Relaxed structures from a DFT study of an O vacancy in amorphous In-Ga oxide (In:Ga = 3:1)

They can include metastable forms and reference structures, such as a clean host or a free molecule. Learned potentials proposed many of the starting structures, and made any amorphous part.

A periodic cell (Ga18In54O107), relaxed in HSE06:
179
Lattice="13.272 0 0 0 13.272 0 0 0 13.272" pbc="T T T"
O 8.647 7.369 -0.001
O 5.832 2.461 0.128
O 7.978 12.796 0.073
O 5.218 12.938 0.176
O 8.589 4.787 0.271
O 3.674 5.21 0.338
O 8.997 9.917 0.306
O 3.295 2.338 0.428
O 11.428 2.787 0.533
O 1.077 7.024 0.481
O 5.854 7.326 0.775
O 3.576 10.453 0.751
Ga 7.378 6.174 1.024
Ga 12.677 10.682 1.016
In 12.19 0.695 1.088
In 12.433 7.673 1.064
In 9.486 11.784 1.105
In 6.907 0.93 1.181
In 12.77 4.238 1.248
O 11.311 5.8 1.187
O 6.277 10.457 1.303
O 0.256 12.231 1.281
In 9.628 2.969 1.528
In 4.671 3.729 1.492
O 1.537 4.038 1.615
Ga 9.02 8.641 1.633
O 6.421 4.766 1.932
In 4.273 12.114 1.905
In 2.031 1.894 1.998
In 2.305 6.024 2.017
In 4.888 8.957 1.955
O 11.151 11.055 2.023
O 13.226 9.331 2.236
O 10.701 8.105 2.29
O 8.364 6.908 2.506
O 10.65 1.31 2.642
O 7.958 2.115 2.635
O 3.157 7.913 2.594
O 0.234 1.187 2.745
Ga 10.174 6.172 2.66
O 5.808 0.121 2.8
O 2.777 13.263 2.823
O 8.545 12.265 2.928
O 9.384 4.478 2.983
O 3.778 2.7 3.087
O 12.188 3.809 3.155
O 0.555 6.605 3.15
O 8.185 9.352 3.193
In 6.926 11.063 3.337
In 0.895 12.412 3.35
O 3.758 5.295 3.466
O 4.837 10.768 3.487
In 7.443 4.013 3.588
O 5.796 7.936 3.671
In 1.43 8.567 3.697
In 11.611 9.966 3.683
In 9.053 0.714 3.923
O 1.926 10.61 3.955
In 12.065 1.986 4.127
Ga 7.572 7.791 4.085
In 4.939 1.34 4.248
In 12.943 5.173 4.417
O 10.854 6.219 4.435
O 12.613 11.702 4.62
Ga 3.416 3.869 4.66
In 4.335 6.912 4.684
O 6.025 3.132 4.795
O 1.522 4.159 5.001
O 7.859 5.98 5.079
O 13.009 9.002 5.061
In 3.524 11.369 5.102
O 10.325 9.394 5.192
O 10.674 0.753 5.347
O 0.148 0.86 5.402
O 7.736 0.934 5.465
Ga 9.6 5.269 5.495
O 2.507 7.571 5.461
O 3.318 2.212 5.611
O 7.271 11.008 5.624
O 4.777 13.027 5.611
O 9.154 3.515 5.654
O 12.158 3.385 5.902
O 7.784 8.435 5.909
In 11.47 7.745 5.951
Ga 8.833 9.975 6.052
Ga 0.36 10.525 6.075
O 3.863 5.069 6.182
O 13.041 6.258 6.245
Ga 12.103 12.976 6.152
In 1.056 2.449 6.336
O 1.759 11.78 6.283
O 4.186 9.908 6.374
In 7.327 2.811 6.549
In 1.855 5.707 6.516
O 5.44 7.307 6.523
In 6.668 12.863 6.541
Ga 7.047 6.407 6.786
In 6.077 9.325 6.833
In 10.459 2.21 6.972
O 10.323 6.102 7.011
O 12.241 11.313 7.111
O 6.566 4.652 7.343
In 2.922 8.641 7.36
In 3.993 1.416 7.466
O 6.05 1.518 7.609
In 12.221 4.847 7.63
O 1.011 9.438 7.555
O 11.732 0.694 7.752
O 0.967 4.077 7.764
Ga 4.77 4.668 7.808
O 9.281 10.483 7.752
O 11.305 8.544 7.909
O 1.874 1.319 7.97
O 8.686 2.222 8.153
O 1.942 6.89 8.181
In 1.886 12.459 8.223
O 7.81 7.019 8.349
Ga 11.113 10.41 8.289
O 3.934 12.736 8.296
O 3.833 3.258 8.468
O 11.026 3.511 8.508
O 7.137 12.545 8.519
In 0.095 7.994 8.757
O 5.991 10.096 8.755
In 9.885 7.103 8.928
O 12.155 6.303 9.213
O 4.889 5.813 9.258
O 3.719 8.55 9.321
In 1.913 3.071 9.405
In 7.241 1.335 9.478
In 8.668 11.581 9.577
O 10.737 11.678 9.6
In 5.338 12.026 9.566
In 11.73 0.32 9.755
In 9.625 3.562 9.948
In 6.844 6.1 10.05
In 3.045 6.594 9.974
O 12.526 9.578 9.98
Ga 5.248 9.111 10.147
In 0.723 11.027 10.21
O 0.147 2.039 10.275
O 8.976 5.771 10.414
O 7.642 3.209 10.463
O 8.554 0.132 10.624
O 5.623 0.557 10.621
O 1.971 4.864 10.636
O 9.908 8.622 10.569
O 1.027 7.461 10.669
O 6.483 8.012 10.943
O 10.617 1.682 10.951
In 13.057 5.786 11.065
O 7.607 10.681 11.132
O 13.032 12.64 11.085
O 2.771 2.234 11.174
O 11.106 4.471 11.287
O 4.855 10.701 11.255
Ga 11.559 8.87 11.397
In 1.259 0.707 11.592
O 1.856 10.183 11.746
In 12.207 2.764 11.837
In 8.236 8.841 11.827
O 3.704 7.447 11.856
O 2.933 12.831 11.921
O 6.172 5.36 11.975
O 11.726 7.139 12.126
Ga 9.374 0.692 12.152
In 4.376 1.169 12.176
Ga 3.327 11.108 12.337
In 7.27 3.588 12.432
In 10.003 5.887 12.401
In 1.859 8.275 12.392
O 0.211 4.394 12.53
In 2.249 3.851 12.574
In 6.521 11.423 12.74
Ga 4.89 6.425 12.778
O 12.348 9.501 12.944
O 0.443 1.654 13.216
O 8.598 2.057 13.159
O 10.661 13.101 13.214

A periodic cell (Ga18In54O107), relaxed in r2SCAN:
179
Lattice="13.272 0 0 0 13.272 0 0 0 13.272" pbc="T T T"
O 8.684 7.361 0.042
O 5.931 2.381 0.245
O 8.503 4.79 0.275
O 9.212 9.873 0.324
O 5.176 12.917 0.327
O 11.482 2.554 0.368
O 3.674 5.194 0.385
O 1.076 6.91 0.397
O 3.373 2.314 0.453
O 3.513 10.448 0.733
In 12.235 0.522 0.792
O 5.89 7.26 0.821
Ga 12.668 10.609 0.965
In 12.716 4.092 1.089
Ga 7.393 6.125 1.126
In 9.523 11.753 1.092
O 11.321 5.705 1.191
In 12.572 7.51 1.34
O 6.314 10.357 1.269
In 6.872 0.76 1.382
In 9.697 2.737 1.49
In 4.702 3.704 1.53
O 1.491 3.999 1.483
Ga 9.118 8.569 1.638
In 1.958 1.777 1.871
In 4.923 8.895 1.934
O 6.44 4.73 2.043
In 2.29 5.983 2.021
In 4.159 12.047 2
O 11.328 11.254 2.058
O 0.04 9.4 2.215
O 10.798 8.072 2.32
O 0.226 0.676 2.495
O 10.669 1.03 2.474
O 3.12 7.941 2.533
O 8.437 6.875 2.563
O 8.047 1.948 2.656
Ga 10.175 6.041 2.662
O 8.316 12.346 2.672
O 9.441 4.323 2.866
O 5.723 0.004 2.979
O 2.876 0.088 3.059
O 3.631 2.765 3.074
O 12.317 3.642 3.065
O 0.475 6.64 3.106
O 8.294 9.386 3.155
O 3.786 5.37 3.444
In 6.901 10.991 3.365
O 4.809 10.659 3.497
In 7.537 3.804 3.577
O 5.896 7.978 3.668
In 1.499 8.678 3.738
In 11.626 10.094 3.768
In 12.161 1.769 3.873
In 9.161 0.414 4.02
O 2.012 10.748 3.977
In 1.061 12.677 4.094
In 4.652 1.292 4.221
Ga 7.686 7.878 4.157
In 12.873 5.081 4.415
O 10.859 6.11 4.435
Ga 3.443 3.945 4.637
O 5.951 3.086 4.734
In 4.41 6.963 4.68
O 12.548 11.759 4.843
O 1.561 4.334 4.946
O 0.463 1.132 5.093
O 7.887 6.123 5.144
O 13.113 9.086 5.102
O 10.385 9.206 5.144
O 10.804 0.996 5.234
In 3.627 11.331 5.188
O 2.581 7.721 5.449
O 9.759 11.863 5.361
O 7.85 0.999 5.515
O 3.309 2.323 5.642
O 9.067 3.598 5.592
Ga 9.561 5.341 5.572
O 7.102 11.062 5.623
O 4.657 13.093 5.786
O 7.933 8.65 5.904
O 12.216 3.503 5.964
In 11.544 7.731 5.96
Ga 9.033 10.253 5.988
O 3.901 5.17 6.154
O 13.053 6.295 6.223
Ga 11.281 12.578 6.188
In 1.084 2.632 6.293
Ga 0.28 10.553 6.254
O 1.672 11.884 6.321
In 7.233 2.84 6.49
In 1.873 5.855 6.472
O 5.457 7.443 6.508
In 6.702 12.926 6.5
O 4.292 10.065 6.605
Ga 6.997 6.459 6.788
In 10.462 2.308 6.879
In 6.244 9.419 6.899
O 10.313 6.086 7.101
O 6.566 4.705 7.334
O 12.168 11.241 7.323
In 3.005 8.725 7.423
In 3.935 1.357 7.456
O 6.012 1.503 7.618
O 11.16 0.463 7.707
In 12.278 4.87 7.71
O 1.099 9.586 7.697
O 1.087 4.226 7.756
Ga 4.761 4.709 7.78
O 1.808 1.43 7.919
O 9.33 10.348 7.89
O 11.38 8.468 7.975
O 8.629 2.428 8.107
O 2.015 6.986 8.192
O 7.661 7.188 8.339
In 1.588 12.639 8.253
O 3.916 3.253 8.435
O 7.16 12.612 8.538
O 11.08 3.445 8.567
Ga 11.161 10.293 8.562
O 3.656 12.797 8.592
In 9.72 7.293 8.826
In 0.184 8.06 8.84
O 6.122 10.177 8.857
O 4.867 5.871 9.214
O 12.375 6.255 9.294
In 7.244 1.383 9.438
In 2.05 3.234 9.394
O 3.809 8.625 9.375
In 9.357 3.837 9.641
In 8.642 11.528 9.554
In 5.296 12.068 9.552
In 11.316 0.357 9.777
O 10.746 11.56 9.9
In 3.11 6.714 10.033
O 0.472 12.61 10.03
In 6.772 6.135 10.071
O 12.434 9.546 10.076
O 0.365 2.268 10.237
Ga 5.321 9.17 10.205
O 8.919 5.87 10.293
O 8.957 0.363 10.401
O 7.459 3.278 10.395
O 9.831 8.614 10.563
O 2.095 4.966 10.74
O 1.143 7.584 10.737
O 5.828 0.453 10.771
O 6.505 8.043 11.02
O 2.965 2.303 11.142
In 0.041 5.842 11.119
O 7.676 10.757 11.227
O 10.574 4.084 11.337
O 4.853 10.737 11.292
In 13.26 11.033 11.321
In 1.384 0.815 11.393
Ga 11.464 8.626 11.413
In 12.009 2.631 11.505
O 1.866 10.191 11.692
O 6.101 5.311 11.943
O 3.781 7.524 11.948
In 8.235 8.874 11.921
O 2.987 12.893 11.93
O 11.697 6.933 12.07
Ga 9.123 0.507 12.211
In 4.472 1.182 12.237
Ga 3.281 11.158 12.319
In 7.263 3.546 12.422
O 0.067 4.218 12.351
In 9.952 5.784 12.388
In 1.951 8.345 12.525
In 2.228 3.785 12.598
In 6.396 11.414 12.743
Ga 4.895 6.382 12.827
O 12.382 9.441 12.812
O 8.686 2.069 13.026
O 10.593 12.972 13
O 0.692 1.541 13.217
O 13.268 12.004 13.222
O 7.916 12.777 13.269

A periodic cell (Ga18In54O107), relaxed in HSE06:
179
Lattice="13.272 0 0 0 13.272 0 0 0 13.272" pbc="T T T"
O 8.681 7.369 0.034
O 7.904 12.764 0.015
O 5.907 2.385 0.208
O 8.465 4.815 0.232
O 9.203 9.876 0.336
O 5.187 12.911 0.298
O 3.353 2.297 0.443
O 11.499 2.532 0.368
O 3.664 5.176 0.387
O 1.077 6.901 0.443
In 12.235 0.486 0.777
O 5.862 7.245 0.821
O 3.564 10.499 0.767
Ga 12.596 10.525 0.982
In 12.712 4.088 1.076
Ga 7.373 6.125 1.117
In 9.502 11.744 1.118
O 11.342 5.691 1.17
In 6.871 0.792 1.346
O 6.333 10.319 1.271
In 12.574 7.513 1.386
In 9.724 2.691 1.495
In 4.686 3.681 1.501
O 1.482 3.984 1.466
Ga 9.115 8.547 1.628
In 1.94 1.771 1.854
In 4.907 8.905 1.938
O 6.422 4.698 2.011
In 2.28 5.991 2.038
In 4.183 12.101 2.007
O 11.289 11.213 2.083
O 10.757 7.984 2.31
O 13.268 9.415 2.317
O 0.219 0.65 2.474
O 10.676 1.012 2.489
O 3.096 7.976 2.528
O 8.064 1.925 2.643
Ga 10.171 6.04 2.64
O 8.402 6.846 2.558
O 8.308 12.326 2.703
O 9.435 4.308 2.814
O 5.694 0.107 2.925
O 2.862 0.112 3.031
O 3.629 2.803 3.069
O 12.341 3.623 3.06
O 0.48 6.634 3.125
O 8.298 9.354 3.154
In 6.926 10.945 3.364
In 7.544 3.782 3.519
O 3.757 5.418 3.466
O 4.843 10.72 3.496
O 5.871 7.997 3.676
In 1.502 8.708 3.763
In 11.654 10.162 3.842
In 12.175 1.753 3.857
In 9.169 0.403 4.024
O 2.038 10.775 4.003
In 1.081 12.688 4.089
In 4.664 1.344 4.215
Ga 7.668 7.864 4.151
In 12.862 5.074 4.405
O 10.86 6.086 4.42
Ga 3.412 3.979 4.628
O 6.013 3.079 4.719
In 4.401 6.987 4.705
O 12.576 11.805 4.871
O 0.516 1.172 5.041
O 1.551 4.352 4.959
O 10.821 1.004 5.231
O 7.901 6.153 5.162
O 13.136 9.12 5.16
O 10.413 9.208 5.162
In 3.656 11.352 5.188
O 9.792 11.845 5.341
O 7.891 0.996 5.531
O 2.579 7.743 5.464
O 3.341 2.359 5.635
O 9.095 3.624 5.614
Ga 9.568 5.369 5.576
O 7.102 11.089 5.625
O 4.673 13.12 5.756
O 7.916 8.686 5.883
O 12.239 3.501 5.968
In 11.559 7.743 5.99
Ga 9.035 10.254 5.983
O 3.885 5.192 6.161
O 13.049 6.296 6.201
Ga 11.278 12.595 6.199
In 1.09 2.648 6.284
Ga 0.295 10.575 6.309
O 1.682 11.887 6.355
In 7.263 2.852 6.477
In 1.863 5.876 6.476
O 5.476 7.458 6.505
In 6.706 12.95 6.491
O 4.282 10.051 6.581
Ga 7 6.465 6.796
In 10.463 2.321 6.869
In 6.238 9.441 6.882
O 10.325 6.148 7.089
O 6.56 4.708 7.309
O 12.146 11.246 7.326
In 3.959 1.397 7.442
In 2.99 8.75 7.441
O 6.028 1.523 7.594
O 11.131 0.477 7.709
O 1.099 4.231 7.748
In 12.294 4.87 7.684
Ga 4.764 4.721 7.771
O 1.099 9.605 7.76
O 1.834 1.45 7.895
O 9.306 10.356 7.883
O 11.392 8.49 8.026
O 8.629 2.426 8.11
O 2.016 7.008 8.191
O 7.678 7.182 8.342
In 1.647 12.675 8.253
O 3.922 3.27 8.437
O 11.05 3.494 8.526
O 7.154 12.623 8.531
Ga 11.124 10.309 8.552
O 3.701 12.829 8.558
In 9.723 7.29 8.845
O 6.1 10.198 8.838
In 0.185 8.08 8.88
O 4.878 5.884 9.202
O 12.433 6.242 9.245
In 7.239 1.388 9.425
In 2.057 3.24 9.386
O 3.815 8.625 9.378
In 9.351 3.823 9.64
In 8.611 11.525 9.552
In 5.299 12.086 9.557
In 11.231 0.369 9.78
O 10.708 11.568 9.871
In 3.118 6.711 10.016
O 0.576 12.592 10.024
In 6.77 6.167 10.075
O 0.381 2.285 10.236
Ga 5.326 9.191 10.195
O 12.445 9.553 10.181
O 8.911 5.851 10.277
O 8.929 0.351 10.423
O 7.476 3.246 10.407
O 9.844 8.603 10.586
O 5.806 0.481 10.74
O 2.108 4.962 10.728
O 1.136 7.551 10.742
O 6.517 8.069 11.006
O 2.969 2.309 11.143
In 0.042 5.79 11.071
O 7.666 10.753 11.23
O 10.545 4.028 11.342
O 4.857 10.747 11.29
In 0.073 11.042 11.291
In 1.401 0.83 11.368
In 12.008 2.605 11.496
Ga 11.474 8.581 11.465
O 1.879 10.154 11.781
O 6.082 5.31 11.915
O 11.663 6.831 11.934
O 3.761 7.489 11.941
In 8.249 8.881 11.922
O 2.978 12.879 11.921
Ga 9.102 0.503 12.231
In 4.461 1.167 12.225
O 0.08 4.194 12.337
Ga 3.3 11.155 12.347
In 7.252 3.547 12.411
In 9.939 5.755 12.369
In 1.933 8.28 12.522
In 2.232 3.791 12.59
Ga 4.882 6.362 12.825
In 6.399 11.388 12.767
O 12.344 9.188 12.997
O 10.558 12.98 13.046
O 8.652 2.056 13.062
O 0.676 1.454 13.197
O 13.159 11.89 13.189
